Relaxed surfaces of Cu2HgGeTe2Se2 (C2)

Miller indices refer to the conventional cell with roughly a = 13.0 Å, b = 6.1 Å, c = 6.1 Å, beta = 116.8°. A slab's termination, or an adsorbate's site, needn't be the most stable one. Unless it was free, the lattice is the bulk crystal's, which may come from another functional.

A (100) slab (4 Cu, 2 Ge, 2 Hg, 4 Se and 4 Te atoms), relaxed in r2SCAN+rVV10:
16
Lattice="5.95 0 0 0 5.9647 0 0 0 25.7197" pbc="T T F"
Cu 0.108 0.182 8.333
Te 4.238 4.564 8.271
Se 1.858 1.569 8.499
Hg 5.882 2.949 9.894
Ge 2.96 0.085 10.026
Se 4.389 1.34 11.528
Te 1.558 4.52 11.618
Cu 3.096 2.877 12.829
Cu 5.744 5.86 12.891
Te 1.331 1.537 14.102
Se 4.45 4.322 14.191
Ge 5.879 3.068 15.694
Hg 2.958 5.931 15.826
Se 1.031 4.551 17.221
Te 4.601 1.582 17.449
Cu 2.781 3.165 17.387

A (100) slab with GeHgSe2Te2 beyond the crystal's formula (6 Cu, 4 Ge, 4 Hg, 8 Se and 8 Te atoms), relaxed in r2SCAN+rVV10:
30
Lattice="5.9647 0 0 0 11.9 0 0 0 25.7197" pbc="T T F"
Te 4.577 1.794 8.324
Te 4.696 7.551 8.298
Cu 0.169 11.837 8.401
Se 1.366 4.344 8.528
Se 1.554 10.07 8.518
Hg 2.95 0.093 9.846
Hg 3.005 5.971 9.757
Ge 0.127 3.104 10.031
Ge 0.095 8.871 9.998
Se 1.367 1.61 11.526
Se 1.397 7.497 11.52
Te 4.533 10.342 11.579
Te 4.518 4.426 11.667
Cu 5.896 0.212 12.847
Cu 2.932 8.779 12.829
Cu 2.914 2.848 12.873
Cu 5.915 6.182 12.89
Te 1.551 4.619 14.14
Te 1.536 10.534 14.053
Se 4.349 1.45 14.194
Se 4.379 7.463 14.199
Ge 3.078 6.089 15.722
Ge 3.109 11.857 15.688
Hg 5.932 2.968 15.874
Hg 0.023 8.99 15.962
Se 4.536 4.891 17.202
Se 4.348 10.617 17.191
Cu 3.151 3.124 17.319
Te 1.595 1.266 17.396
Te 1.714 7.41 17.422

A (100) slab with Cu2Hg2Se2Te2 beyond the crystal's formula (10 Cu, 4 Ge, 6 Hg, 10 Se and 10 Te atoms), relaxed in r2SCAN+rVV10:
40
Lattice="5.9647 0 0 0 11.9 0 0 0 31.4557" pbc="T T F"
Hg 2.95 0.221 8.386
Te 4.839 10.285 8.535
Se 1.125 1.904 8.66
Cu 0.053 0.211 9.947
Cu 2.583 2.43 10.419
Cu 3.571 9.291 10.475
Te 1.656 4.722 11.035
Se 4.468 7.285 11.269
Se 4.447 1.438 11.448
Te 1.577 10.558 11.373
Hg 0.096 3.275 12.788
Ge 3.084 6.051 12.78
Ge 3.102 0.102 12.938
Hg 5.788 8.917 12.879
Se 4.334 4.645 14.35
Te 1.556 1.539 14.49
Te 1.584 7.396 14.47
Se 4.379 10.614 14.454
Cu 5.921 0.008 15.744
Cu 5.887 5.879 15.695
Cu 2.938 9.174 15.712
Cu 2.905 3.302 15.76
Te 4.566 1.785 16.986
Te 4.538 7.642 16.966
Se 1.396 10.467 17.002
Se 1.351 4.537 17.105
Ge 0.119 9.08 18.518
Hg 2.806 0.265 18.577
Ge 0.102 3.131 18.676
Hg 3.079 5.907 18.668
Se 1.464 7.744 20.008
Te 4.559 10.523 20.083
Se 1.486 1.897 20.187
Te 4.639 4.46 20.421
Cu 5.566 6.752 21.037
Cu 0.589 11.791 20.981
Cu 3.036 8.971 21.509
Se 4.108 7.278 22.795
Te 1.857 10.797 22.921
Hg 5.933 8.96 23.07

A (100) slab with Cu2Se2Te2 beyond the crystal's formula (10 Cu, 4 Ge, 4 Hg, 10 Se and 10 Te atoms), relaxed in r2SCAN+rVV10:
38
Lattice="5.9647 0 0 0 11.9 0 0 0 28.3832" pbc="T T F"
Te 5.032 3.724 7.144
Se 1.024 1.977 7.276
Cu 3.008 2.755 8.372
Cu 0.401 0.541 8.973
Cu 5.414 5.353 8.989
Te 1.751 10.431 9.538
Te 1.743 4.564 9.7
Se 4.324 1.326 9.848
Se 4.347 7.229 9.827
Hg 0.093 8.874 11.122
Hg 0.031 2.976 11.287
Ge 3.094 11.783 11.323
Ge 3.135 5.951 11.425
Se 4.391 10.369 12.796
Te 1.561 1.276 12.93
Se 4.39 4.486 12.891
Te 1.558 7.316 12.987
Cu 2.92 3.064 14.155
Cu 5.902 5.776 14.228
Cu 2.918 9.108 14.217
Cu 5.9 11.632 14.167
Te 4.54 1.523 15.396
Se 1.408 4.354 15.492
Te 4.544 7.564 15.453
Se 1.409 10.37 15.587
Ge 0.153 2.889 16.958
Hg 3.014 5.863 17.097
Ge 0.111 8.957 17.06
Hg 3.076 11.865 17.261
Se 1.342 7.513 18.535
Se 1.364 1.611 18.556
Te 4.726 4.276 18.684
Te 4.733 10.308 18.845
Cu 2.432 3.486 19.394
Cu 3.383 8.299 19.41
Cu 0.026 6.085 20.011
Se 4.006 6.862 21.108
Te 2.05 5.115 21.239

A (100) slab with Ge2Hg2Te2 beyond the crystal's formula (8 Cu, 6 Ge, 6 Hg, 8 Se and 10 Te atoms), relaxed in r2SCAN+rVV10:
38
Lattice="5.9647 0 0 0 11.9 0 0 0 28.97" pbc="T T F"
Te 4.623 7.946 7.183
Hg 2.646 9.825 8.303
Ge 0.287 9.086 8.903
Hg 3.585 6.424 9.295
Ge 1.273 3.567 9.484
Se 1.461 1.311 10.146
Te 4.636 4.075 10.275
Te 4.543 10.463 10.344
Se 1.269 7.428 10.391
Cu 2.872 8.865 11.538
Cu 2.699 2.814 11.56
Cu 5.635 6.047 11.604
Cu 5.836 0.381 11.668
Te 1.486 10.628 12.834
Te 1.492 4.681 12.858
Se 4.238 1.548 12.985
Se 4.269 7.451 12.954
Ge 3.008 0.086 14.485
Hg 5.89 3.068 14.515
Ge 3.043 6.036 14.485
Hg 5.89 9.003 14.455
Se 4.269 4.62 16.016
Se 4.238 10.523 15.985
Te 1.486 1.443 16.137
Te 1.492 7.391 16.112
Cu 5.836 11.69 17.302
Cu 2.872 3.206 17.432
Cu 5.635 6.024 17.366
Cu 2.699 9.257 17.41
Te 4.543 1.608 18.626
Se 1.269 4.643 18.579
Te 4.636 7.996 18.695
Se 1.461 10.76 18.824
Ge 1.273 8.504 19.486
Hg 3.585 5.647 19.675
Ge 0.287 2.985 20.067
Hg 2.646 2.246 20.667
Te 4.623 4.126 21.787

A (100) slab with N added as an adsorbate (4 Cu, 2 Ge, 2 Hg, 1 N, 4 Se and 4 Te atoms), relaxed in RPBE with the first 11 atoms held:
17
Lattice="6.1447 0 0 0 6.1459 0 0 0 26.074" pbc="T T F"
Cu 0.133 6.031 7.047
Te 4.723 1.777 7.082
Se 1.558 4.276 7.313
Hg 3.089 0.044 8.716
Ge 0.096 3.086 8.889
Se 1.403 1.627 10.412
Te 4.67 4.529 10.519
Cu 6.054 0.219 11.802
Cu 2.981 2.955 11.772
Te 1.598 4.791 13.055
Se 4.475 1.547 13.162
N 2.55 5.107 14.799
Hg 6.081 3.127 14.908
Ge 3.55 0.463 15.184
Cu 3.339 3.922 16.175
Se 5.137 5.4 16.566
Te 1.947 1.952 16.72

A (100) slab with N added as an adsorbate (4 Cu, 2 Ge, 2 Hg, 1 N, 4 Se and 4 Te atoms), relaxed in RPBE with the first 11 atoms held:
17
Lattice="6.1447 0 0 0 6.1459 0 0 0 26.074" pbc="T T F"
Cu 0.133 6.031 7.047
Te 4.723 1.777 7.082
Se 1.558 4.276 7.313
Hg 3.089 0.044 8.716
Ge 0.096 3.086 8.889
Se 1.403 1.627 10.412
Te 4.67 4.529 10.519
Cu 6.054 0.219 11.802
Cu 2.981 2.955 11.772
Te 1.598 4.791 13.055
Se 4.475 1.547 13.162
N 3.866 1.115 14.846
Hg 0.247 3.097 14.94
Ge 2.81 5.781 15.252
Cu 3.213 2.431 16.135
Se 4.284 4.413 16.608
Te 1.151 1.064 16.809

A (100) slab (4 Cu, 2 Ge, 2 Hg, 4 Se and 4 Te atoms), relaxed in RPBE with the first 11 atoms held:
16
Lattice="6.1447 0 0 0 6.1459 0 0 0 26.074" pbc="T T F"
Cu 0.133 6.031 7.047
Te 4.723 1.777 7.082
Se 1.558 4.276 7.313
Hg 3.089 0.044 8.716
Ge 0.096 3.086 8.889
Se 1.403 1.627 10.412
Te 4.67 4.529 10.519
Cu 6.054 0.219 11.802
Cu 2.981 2.955 11.772
Te 1.598 4.791 13.055
Se 4.475 1.547 13.162
Ge 3.168 0.084 14.688
Hg 0.001 3.109 14.845
Se 4.641 5.051 16.254
Te 1.659 1.412 16.488
Cu 3.233 3.284 16.512
